Relaxed structures: Fd-3m PrPt2(111) on I4/m Ti5Se4(100)

4 cells of PrPt2(111) on 3 of Ti5Se4(100), with [1-21] along [010]; the film is strained by +1.5% and −4.9% in the plane and +1.8% along its normal. The learned potential PET-MAD placed the film on the substrate, for up to three pairs of terminations. DFT then relaxed up to 6 Å on each side of the interface, with the rest of the substrate held and the rest of the film rigid, and the same atoms of each slab alone.

The interface (24 Pr, 48 Pt, 36 Se and 45 Ti atoms), relaxed in r2SCAN+rVV10:
153
Lattice="0 9.658 0 -10.4541 0 0 0 0 43.2" pbc="T T F"
Se -8.715 4.248 6.977
Se -5.23 4.248 6.977
Se -1.746 4.248 6.977
Ti -6.974 5.902 7.9
Ti -3.489 5.902 7.9
Ti -0.004 5.902 7.9
Ti -6.973 3.107 8.506
Ti -3.488 3.107 8.506
Ti -0.003 3.107 8.506
Se -8.716 7.446 9.009
Se -5.232 7.446 9.009
Se -1.747 7.446 9.009
Ti -8.715 4.814 9.639
Ti -5.23 4.814 9.639
Ti -1.745 4.814 9.639
Se -8.716 2.139 10.141
Se -5.231 2.139 10.141
Se -1.746 2.139 10.141
Ti -6.974 6.719 10.835
Ti -3.489 6.719 10.835
Ti -0.004 6.719 10.835
Ti -6.973 3.562 11.468
Ti -3.488 3.562 11.468
Ti -0.003 3.562 11.468
Se -6.97 9.093 11.801
Se -3.486 9.093 11.801
Se -0.001 9.093 11.801
Se -8.717 5.388 12.235
Se -5.232 5.388 12.235
Se -1.747 5.388 12.235
Ti -8.711 1.233 12.55
Ti -5.227 1.233 12.55
Ti -1.742 1.233 12.55
Ti -8.712 7.787 13.178
Ti -5.227 7.787 13.178
Ti -1.742 7.787 13.178
Se -6.969 2.633 13.863
Se -3.485 2.633 13.863
Se 0 2.633 13.863
Ti -6.969 0 14.418
Ti -3.485 0 14.418
Ti 0 0 14.418
Se -6.969 7.025 14.973
Se -3.485 7.025 14.973
Se 0 7.025 14.973
Ti -8.712 1.871 15.658
Ti -5.227 1.871 15.658
Ti -1.742 1.871 15.658
Ti -8.709 8.409 16.283
Ti -5.23 8.409 16.282
Ti -1.743 8.397 16.305
Se -8.692 4.285 16.611
Se -5.25 4.285 16.614
Se -1.744 4.284 16.567
Se -10.447 0.548 17.012
Se -3.493 0.548 17.012
Se -6.97 0.556 17.036
Ti -6.972 6.086 17.412
Ti -3.461 6.11 17.409
Ti -0.026 6.111 17.41
Ti -10.421 2.943 17.926
Ti -3.52 2.942 17.928
Ti -6.971 2.915 18.021
Se -8.702 7.498 18.715
Se -5.24 7.498 18.711
Se -1.745 7.545 18.779
Ti -1.744 4.842 19.137
Ti -8.751 4.81 19.22
Ti -5.192 4.811 19.225
Se -1.744 2.18 19.627
Se -8.819 2.152 19.851
Se -5.127 2.151 19.856
Ti -6.966 6.53 20.386
Ti -10.202 6.982 20.687
Ti -3.751 6.968 20.683
Ti -6.975 3.403 21.089
Ti -3.247 3.619 21.094
Ti -0.245 3.619 21.092
Se -1.743 5.665 21.44
Se -8.765 5.184 21.796
Se -5.184 5.175 21.81
Pt -1.759 3.067 23.14
Pt -9.652 7.904 23.066
Pt -4.343 7.904 23.055
Pr -9.538 1.149 23.365
Pr -4.455 1.152 23.362
Pt -6.997 2.948 23.384
Pr -6.993 6.511 23.779
Pr -1.777 6.537 24
Pt -1.776 1.544 25.339
Pt -0.453 3.944 25.444
Pt -3.086 3.95 25.443
Pt -5.693 8.804 25.446
Pt -7.007 1.516 25.538
Pt -8.303 3.97 25.54
Pt -5.691 3.961 25.54
Pt -8.303 8.794 25.452
Pt -3.093 8.821 25.456
Pt -0.45 8.825 25.461
Pt -9.599 6.404 25.556
Pt -4.407 6.405 25.559
Pr -9.639 1.571 27
Pr -4.367 1.567 26.997
Pr -7.001 6.338 27.174
Pr -1.773 6.348 27.241
Pt -9.645 4.768 27.741
Pt -4.359 4.767 27.74
Pt -7 9.591 27.733
Pt -1.776 9.631 27.698
Pr -7.001 3.147 28.316
Pr -1.776 3.148 28.273
Pr -9.611 8.065 28.281
Pr -4.39 8.063 28.282
Pt -8.303 0.774 29.99
Pt -5.693 0.769 29.984
Pt -3.076 0.774 29.99
Pt -0.466 0.769 29.984
Pt -9.615 3.186 29.987
Pt -4.388 3.186 29.987
Pt -8.307 5.598 29.984
Pt -5.69 5.603 29.99
Pt -3.08 5.598 29.984
Pt -0.463 5.603 29.99
Pt -7.002 8.014 29.987
Pt -1.775 8.014 29.987
Pr -7.002 3.189 31.689
Pr -1.775 3.189 31.689
Pr -9.616 8.018 31.689
Pr -4.389 8.018 31.689
Pt -9.618 1.61 32.274
Pt -4.391 1.61 32.274
Pt -7.005 6.439 32.274
Pt -1.778 6.439 32.274
Pr -7.003 0.028 32.835
Pr -1.776 0.028 32.835
Pr -9.616 4.857 32.835
Pr -4.389 4.857 32.835
Pt -9.765 0.024 34.598
Pt -4.538 0.024 34.598
Pt -8.184 2.292 34.607
Pt -2.957 2.292 34.607
Pt -5.588 2.609 34.616
Pt -0.361 2.609 34.616
Pt -7.151 4.853 34.598
Pt -1.924 4.853 34.598
Pt -5.571 7.121 34.607
Pt -0.344 7.121 34.607
Pt -8.202 7.438 34.616
Pt -2.975 7.438 34.616
Pr -9.675 4.795 36.161
Pr -4.448 4.795 36.161
Pr -7.061 9.624 36.161
Pr -1.835 9.624 36.161

The strained slab of Fd-3m PrPt2(111) alone (24 Pr and 48 Pt atoms), relaxed in r2SCAN+rVV10:
72
Lattice="0 9.658 0 -10.4541 0 0 0 0 26.88" pbc="T T F"
Pt -7.012 3.098 7.033
Pt -1.785 3.095 7.033
Pt -9.624 7.96 7.034
Pt -4.4 7.96 7.034
Pr -9.618 1.486 7.354
Pr -4.391 1.485 7.354
Pr -7.004 6.364 7.365
Pr -1.777 6.37 7.366
Pt -7.005 1.569 9.26
Pt -1.778 1.567 9.26
Pt -8.303 3.979 9.261
Pt -5.7 3.973 9.256
Pt -3.076 3.976 9.262
Pt -0.473 3.97 9.258
Pt -9.62 6.396 9.256
Pt -4.391 6.396 9.256
Pt -8.322 8.805 9.273
Pt -5.698 8.8 9.27
Pt -3.094 8.803 9.272
Pt -0.472 8.798 9.27
Pr -9.618 1.579 10.859
Pr -4.391 1.579 10.859
Pr -7.004 6.402 10.868
Pr -1.777 6.401 10.868
Pt -9.619 4.808 11.486
Pt -4.393 4.808 11.486
Pt -7.006 9.644 11.49
Pt -1.779 9.643 11.49
Pr -7.003 3.22 12.066
Pr -1.776 3.219 12.066
Pr -9.617 8.054 12.066
Pr -4.39 8.054 12.066
Pt -8.307 0.805 13.749
Pt -5.697 0.801 13.743
Pt -3.08 0.805 13.749
Pt -0.47 0.801 13.743
Pt -9.619 3.217 13.747
Pt -4.392 3.217 13.747
Pt -8.31 5.63 13.743
Pt -5.693 5.634 13.749
Pt -3.083 5.63 13.743
Pt -0.466 5.634 13.749
Pt -7.005 8.046 13.747
Pt -1.778 8.046 13.747
Pr -7.006 3.22 15.449
Pr -1.779 3.22 15.449
Pr -9.619 8.049 15.449
Pr -4.392 8.049 15.449
Pt -9.622 1.641 16.033
Pt -4.395 1.641 16.033
Pt -7.008 6.47 16.033
Pt -1.781 6.47 16.033
Pr -7.006 0.059 16.594
Pr -1.779 0.059 16.594
Pr -9.62 4.888 16.594
Pr -4.393 4.888 16.594
Pt -9.768 0.055 18.357
Pt -4.541 0.055 18.357
Pt -8.188 2.323 18.366
Pt -2.961 2.323 18.366
Pt -5.592 2.64 18.376
Pt -0.365 2.64 18.376
Pt -7.155 4.884 18.357
Pt -1.928 4.884 18.357
Pt -5.575 7.152 18.366
Pt -0.347 7.152 18.366
Pt -8.205 7.469 18.376
Pt -2.978 7.469 18.376
Pr -9.679 4.826 19.92
Pr -4.452 4.826 19.92
Pr -7.065 9.655 19.92
Pr -1.838 9.655 19.92

The interface (24 Pr, 48 Pt, 36 Se and 45 Ti atoms), relaxed in r2SCAN+rVV10:
153
Lattice="0 9.658 0 -10.4541 0 0 0 0 43.2" pbc="T T F"
Se -8.715 4.248 7.408
Se -5.23 4.248 7.408
Se -1.746 4.248 7.408
Ti -6.974 5.902 8.332
Ti -3.489 5.902 8.332
Ti -0.004 5.902 8.332
Ti -6.973 3.107 8.937
Ti -3.488 3.107 8.937
Ti -0.003 3.107 8.937
Se -8.716 7.446 9.44
Se -5.232 7.446 9.44
Se -1.747 7.446 9.44
Ti -8.715 4.814 10.07
Ti -5.23 4.814 10.07
Ti -1.745 4.814 10.07
Se -8.716 2.139 10.573
Se -5.231 2.139 10.573
Se -1.746 2.139 10.573
Ti -6.974 6.719 11.267
Ti -3.489 6.719 11.267
Ti -0.004 6.719 11.267
Ti -6.973 3.562 11.899
Ti -3.488 3.562 11.899
Ti -0.003 3.562 11.899
Se -6.97 9.093 12.233
Se -3.486 9.093 12.233
Se -0.001 9.093 12.233
Se -8.717 5.388 12.666
Se -5.232 5.388 12.666
Se -1.747 5.388 12.666
Ti -8.711 1.233 12.982
Ti -5.227 1.233 12.982
Ti -1.742 1.233 12.982
Ti -8.712 7.787 13.609
Ti -5.227 7.787 13.609
Ti -1.742 7.787 13.609
Se -6.969 2.633 14.294
Se -3.485 2.633 14.294
Se 0 2.633 14.294
Ti -6.969 0 14.849
Ti -3.485 0 14.849
Ti 0 0 14.849
Se -6.969 7.025 15.404
Se -3.485 7.025 15.404
Se 0 7.025 15.404
Ti -8.712 1.871 16.089
Ti -5.227 1.871 16.089
Ti -1.742 1.871 16.089
Ti -8.713 8.397 16.726
Ti -5.227 8.406 16.708
Ti -1.742 8.395 16.727
Se -8.694 4.268 17.035
Se -5.227 4.287 17.046
Se -1.765 4.268 17.035
Se -6.96 0.546 17.46
Se -3.494 0.546 17.46
Se -0.001 0.548 17.451
Ti -7.004 6.062 17.801
Ti -3.451 6.062 17.802
Ti -0.001 6.113 17.826
Ti -6.892 2.929 18.443
Ti -3.564 2.928 18.449
Ti -0.005 2.955 18.357
Se -5.228 7.421 19.068
Se -8.669 7.516 19.17
Se -1.786 7.515 19.173
Ti -8.694 4.811 19.64
Ti -1.766 4.809 19.642
Ti -5.228 4.758 19.718
Se -8.711 2.134 20.106
Se -1.754 2.132 20.121
Se -5.229 2.181 20.5
Ti -6.872 6.569 20.849
Ti -3.588 6.572 20.852
Ti -10.449 6.787 20.873
Ti -0.001 3.613 21.27
Ti -7.254 3.373 21.82
Ti -3.205 3.374 21.851
Pr -7.952 0.025 22.058
Pr -2.506 0.027 22.088
Se -8.76 5.358 22.188
Se -1.694 5.366 22.186
Se -5.23 5.176 22.3
Pt -5.202 8.029 22.608
Pt -10.436 8.139 22.936
Pt -7.816 2.04 24.179
Pt -2.681 2.09 24.196
Pr -0.002 3.902 24.281
Pr -5.281 3.46 24.536
Pr -3.047 6.63 24.491
Pr -7.491 6.722 24.471
Pr -5.221 0.125 24.837
Pr -0.011 0.336 24.974
Pt -7.861 0.477 26.635
Pt -2.605 0.488 26.648
Pt -9.156 2.852 26.674
Pt -1.324 2.867 26.669
Pt -5.236 5.39 26.678
Pt -0.012 5.376 26.682
Pt -1.313 7.746 26.728
Pt -9.178 7.752 26.746
Pt -6.579 2.833 26.936
Pt -3.904 2.842 26.906
Pt -6.524 7.8 26.883
Pt -3.957 7.817 26.872
Pr -7.872 5.317 28.127
Pr -2.604 5.319 28.133
Pr -5.236 0.537 28.386
Pr -0.009 0.571 28.357
Pt -0.013 3.757 28.99
Pt -2.579 8.644 29.029
Pt -7.895 8.652 29.032
Pt -5.232 3.842 29.056
Pr -7.849 2.19 29.576
Pr -2.622 2.19 29.576
Pr -5.236 7.019 29.576
Pr -0.009 7.019 29.576
Pt -5.237 2.17 31.271
Pt -0.01 2.17 31.271
Pt -9.156 4.582 31.268
Pt -6.539 4.587 31.273
Pt -3.929 4.582 31.268
Pt -1.312 4.587 31.273
Pt -7.851 6.999 31.271
Pt -2.624 6.999 31.271
Pt -9.152 9.416 31.273
Pt -6.542 9.411 31.268
Pt -3.925 9.416 31.273
Pt -1.315 9.411 31.268
Pr -7.854 2.2 33.008
Pr -2.627 2.2 33.008
Pr -5.24 7.029 33.008
Pr -0.013 7.029 33.008
Pt -5.24 0.587 33.509
Pt -0.013 0.587 33.509
Pt -7.853 5.416 33.509
Pt -2.626 5.416 33.509
Pr -5.24 3.866 34.575
Pr -0.013 3.866 34.575
Pr -7.854 8.695 34.575
Pr -2.627 8.695 34.575
Pt -9.144 1.464 35.736
Pt -6.555 1.464 35.737
Pt -3.917 1.464 35.736
Pt -1.328 1.464 35.737
Pt -9.168 6.293 35.737
Pt -6.531 6.293 35.736
Pt -3.941 6.293 35.737
Pt -1.304 6.293 35.736
Pt -7.852 3.834 35.777
Pt -2.625 3.834 35.777
Pt -5.238 8.664 35.777
Pt -0.011 8.664 35.777

The strained slab of Fd-3m PrPt2(111) alone (24 Pr and 48 Pt atoms), relaxed in r2SCAN+rVV10:
72
Lattice="0 9.658 0 -10.4541 0 0 0 0 25.6" pbc="T T F"
Pr -5.306 3.586 6.927
Pr -0.076 3.581 6.925
Pr -7.917 8.415 6.928
Pr -2.692 8.409 6.925
Pt -7.929 2.048 7.497
Pt -2.7 2.051 7.497
Pt -5.309 6.877 7.497
Pt -0.085 6.88 7.497
Pr -5.3 0.469 8.17
Pr -0.077 0.465 8.17
Pr -7.917 5.298 8.17
Pr -2.687 5.294 8.171
Pt -7.912 0.445 9.787
Pt -2.686 0.445 9.787
Pt -9.213 2.875 9.798
Pt -6.599 2.87 9.768
Pt -3.986 2.875 9.798
Pt -1.372 2.87 9.771
Pt -5.299 5.274 9.788
Pt -0.072 5.274 9.787
Pt -9.217 7.702 9.774
Pt -6.604 7.701 9.792
Pt -3.99 7.702 9.774
Pt -1.377 7.701 9.795
Pr -5.302 0.449 11.514
Pr -0.074 0.449 11.514
Pr -7.914 5.278 11.514
Pr -2.688 5.278 11.514
Pt -5.309 3.691 12.073
Pt -0.082 3.691 12.073
Pt -7.921 8.52 12.073
Pt -2.695 8.52 12.073
Pr -7.917 2.112 12.637
Pr -2.69 2.112 12.637
Pr -5.304 6.941 12.637
Pr -0.077 6.941 12.637
Pt -5.305 2.092 14.332
Pt -0.078 2.092 14.332
Pt -9.223 4.505 14.328
Pt -6.607 4.509 14.334
Pt -3.997 4.505 14.328
Pt -1.379 4.509 14.334
Pt -7.918 6.921 14.332
Pt -2.691 6.921 14.332
Pt -9.22 9.338 14.334
Pt -6.61 9.334 14.328
Pt -3.993 9.338 14.334
Pt -1.383 9.334 14.328
Pr -7.921 2.123 16.068
Pr -2.694 2.123 16.068
Pr -5.308 6.952 16.068
Pr -0.081 6.952 16.068
Pt -5.308 0.509 16.57
Pt -0.081 0.509 16.57
Pt -7.921 5.338 16.57
Pt -2.694 5.338 16.57
Pr -5.308 3.788 17.636
Pr -0.081 3.788 17.636
Pr -7.922 8.617 17.636
Pr -2.695 8.617 17.636
Pt -9.212 1.386 18.797
Pt -6.623 1.386 18.798
Pt -3.985 1.386 18.797
Pt -1.396 1.386 18.798
Pt -7.92 3.757 18.837
Pt -2.693 3.757 18.837
Pt -9.236 6.215 18.798
Pt -6.599 6.215 18.797
Pt -4.009 6.215 18.798
Pt -1.372 6.215 18.797
Pt -5.306 8.586 18.837
Pt -0.079 8.586 18.837

The interface (24 Pr, 48 Pt, 36 Se and 45 Ti atoms), relaxed in r2SCAN+rVV10:
153
Lattice="0 9.658 0 -10.4541 0 0 0 0 43.2" pbc="T T F"
Se -8.715 4.248 6.821
Se -5.23 4.248 6.821
Se -1.746 4.248 6.821
Ti -6.974 5.902 7.744
Ti -3.489 5.902 7.744
Ti -0.004 5.902 7.744
Ti -6.973 3.107 8.35
Ti -3.488 3.107 8.35
Ti -0.003 3.107 8.35
Se -8.716 7.446 8.853
Se -5.232 7.446 8.853
Se -1.747 7.446 8.853
Ti -8.715 4.814 9.483
Ti -5.23 4.814 9.483
Ti -1.745 4.814 9.483
Se -8.716 2.139 9.985
Se -5.231 2.139 9.985
Se -1.746 2.139 9.985
Ti -6.974 6.719 10.679
Ti -3.489 6.719 10.679
Ti -0.004 6.719 10.679
Ti -6.973 3.562 11.312
Ti -3.488 3.562 11.312
Ti -0.003 3.562 11.312
Se -6.97 9.093 11.645
Se -3.486 9.093 11.645
Se -0.001 9.093 11.645
Se -8.717 5.388 12.079
Se -5.232 5.388 12.079
Se -1.747 5.388 12.079
Ti -8.711 1.233 12.394
Ti -5.227 1.233 12.394
Ti -1.742 1.233 12.394
Ti -8.712 7.787 13.022
Ti -5.227 7.787 13.022
Ti -1.742 7.787 13.022
Se -6.969 2.633 13.707
Se -3.485 2.633 13.707
Se 0 2.633 13.707
Ti -6.969 0 14.262
Ti -3.485 0 14.262
Ti 0 0 14.262
Se -6.969 7.025 14.817
Se -3.485 7.025 14.817
Se 0 7.025 14.817
Ti -8.712 1.871 15.502
Ti -5.227 1.871 15.502
Ti -1.742 1.871 15.502
Ti -8.723 8.413 16.121
Ti -5.216 8.414 16.12
Ti -1.743 8.413 16.115
Se -8.734 4.255 16.479
Se -5.205 4.255 16.478
Se -1.742 4.274 16.494
Se -6.97 0.543 16.858
Se -3.476 0.559 16.878
Se -0.009 0.559 16.878
Ti -6.97 6.099 17.237
Ti -3.483 6.096 17.232
Ti -0.002 6.096 17.233
Ti -6.97 2.908 17.8
Ti -3.434 2.918 17.884
Ti -0.051 2.917 17.885
Se -8.737 7.535 18.542
Se -5.201 7.535 18.539
Se -1.743 7.531 18.536
Ti -1.743 4.83 19.121
Ti -8.725 4.869 19.066
Ti -5.215 4.87 19.064
Se -8.704 2.181 19.604
Se -5.235 2.18 19.603
Se -1.741 2.276 19.954
Ti -3.412 6.585 20.217
Ti -0.075 6.587 20.218
Ti -6.967 6.775 20.196
Ti -6.969 3.754 20.658
Ti -10.188 3.712 20.942
Ti -3.749 3.714 20.935
Se -8.591 5.471 21.687
Se -5.346 5.471 21.689
Se -1.742 5.341 21.79
Pr -1.753 2.491 23.275
Pr -9.634 7.689 23.402
Pr -4.288 7.681 23.405
Pr -6.962 2.758 23.455
Pt -9.655 2.77 24.942
Pt -5.668 0.322 25.038
Pt -8.256 0.364 25.023
Pt -4.334 2.765 24.953
Pt -2.978 5.098 25.046
Pt -6.992 7.61 25.021
Pt -3.033 0.332 25.054
Pt -0.439 0.311 25.056
Pt -8.217 5.1 25.052
Pt -5.575 5.223 25.079
Pt -0.354 5.23 25.089
Pt -1.755 7.612 25.074
Pr -6.965 2.792 26.719
Pr -1.735 2.791 26.658
Pr -9.561 7.604 26.721
Pr -4.359 7.598 26.721
Pt -9.572 1.23 27.271
Pt -4.358 1.225 27.274
Pt -6.97 6.038 27.286
Pt -1.748 6.03 27.298
Pr -9.583 4.441 27.861
Pr -4.34 4.438 27.858
Pr -6.964 9.286 27.862
Pr -1.738 9.278 27.882
Pt -8.272 2.021 29.545
Pt -3.045 2.021 29.545
Pt -6.967 4.438 29.549
Pt -1.74 4.438 29.549
Pt -5.659 6.85 29.545
Pt -0.431 6.85 29.545
Pt -9.581 9.267 29.549
Pt -4.353 9.267 29.549
Pt -5.655 2.026 29.551
Pt -0.428 2.026 29.551
Pt -8.268 6.855 29.551
Pt -3.042 6.855 29.551
Pr -9.584 4.446 31.244
Pr -4.357 4.446 31.244
Pr -6.97 9.275 31.244
Pr -1.743 9.275 31.244
Pt -6.969 2.853 31.819
Pt -1.742 2.853 31.819
Pt -9.583 7.682 31.819
Pt -4.356 7.682 31.819
Pr -9.582 1.282 32.488
Pr -4.355 1.282 32.488
Pr -6.968 6.111 32.488
Pr -1.741 6.111 32.488
Pt -6.971 1.296 34.112
Pt -1.744 1.296 34.112
Pt -8.271 3.714 34.071
Pt -5.659 3.707 34.073
Pt -3.045 3.714 34.071
Pt -0.431 3.707 34.073
Pt -9.585 6.125 34.112
Pt -4.358 6.125 34.112
Pt -8.272 8.536 34.073
Pt -5.658 8.543 34.071
Pt -3.045 8.536 34.073
Pt -0.431 8.543 34.071
Pr -9.585 1.295 36.083
Pr -4.358 1.295 36.083
Pr -6.972 6.123 36.083
Pr -1.745 6.123 36.083
Pt -9.575 4.508 36.326
Pt -4.348 4.508 36.326
Pt -6.962 9.338 36.326
Pt -1.735 9.338 36.326

The strained slab of Fd-3m PrPt2(111) alone (24 Pr and 48 Pt atoms), relaxed in r2SCAN+rVV10:
72
Lattice="0 9.658 0 -10.4541 0 0 0 0 26.88" pbc="T T F"
Pr -6.957 2.799 7.018
Pr -1.73 2.799 7.019
Pr -9.57 7.67 7.026
Pr -4.343 7.67 7.026
Pt -5.551 0.269 8.586
Pt -0.324 0.27 8.587
Pt -8.145 0.559 8.587
Pt -2.918 0.559 8.588
Pt -9.708 2.854 8.567
Pt -4.482 2.853 8.567
Pt -8.142 5.084 8.574
Pt -2.915 5.084 8.574
Pt -5.507 5.402 8.594
Pt -0.28 5.403 8.593
Pt -7.092 7.68 8.575
Pt -1.865 7.68 8.574
Pr -6.963 2.86 10.329
Pr -1.736 2.861 10.329
Pr -9.576 7.692 10.337
Pr -4.348 7.691 10.337
Pt -9.573 1.281 10.853
Pt -4.346 1.281 10.852
Pt -6.964 6.105 10.851
Pt -1.737 6.105 10.851
Pr -9.573 4.521 11.441
Pr -4.346 4.521 11.441
Pr -6.959 9.353 11.441
Pr -1.732 9.353 11.441
Pt -8.263 2.092 13.13
Pt -5.646 2.097 13.136
Pt -3.036 2.092 13.13
Pt -0.419 2.097 13.136
Pt -6.958 4.508 13.134
Pt -1.731 4.508 13.134
Pt -8.259 6.926 13.136
Pt -5.649 6.921 13.13
Pt -3.032 6.926 13.136
Pt -0.422 6.921 13.13
Pt -9.571 9.338 13.134
Pt -4.344 9.338 13.134
Pr -9.575 4.517 14.829
Pr -4.348 4.517 14.829
Pr -6.961 9.346 14.829
Pr -1.734 9.346 14.829
Pt -6.96 2.924 15.404
Pt -1.733 2.924 15.404
Pt -9.573 7.753 15.404
Pt -4.346 7.753 15.404
Pr -9.572 1.353 16.073
Pr -4.346 1.353 16.073
Pr -6.959 6.182 16.073
Pr -1.732 6.182 16.073
Pt -6.962 1.367 17.697
Pt -1.735 1.367 17.697
Pt -8.262 3.785 17.656
Pt -5.649 3.778 17.658
Pt -3.035 3.785 17.656
Pt -0.422 3.778 17.658
Pt -9.575 6.196 17.697
Pt -4.348 6.196 17.697
Pt -8.263 8.607 17.658
Pt -5.649 8.614 17.656
Pt -3.036 8.607 17.658
Pt -0.422 8.614 17.656
Pr -9.576 1.365 19.668
Pr -4.349 1.365 19.668
Pr -6.962 6.194 19.668
Pr -1.735 6.194 19.668
Pt -9.566 4.58 19.911
Pt -4.339 4.58 19.911
Pt -6.952 9.409 19.911
Pt -1.725 9.409 19.911
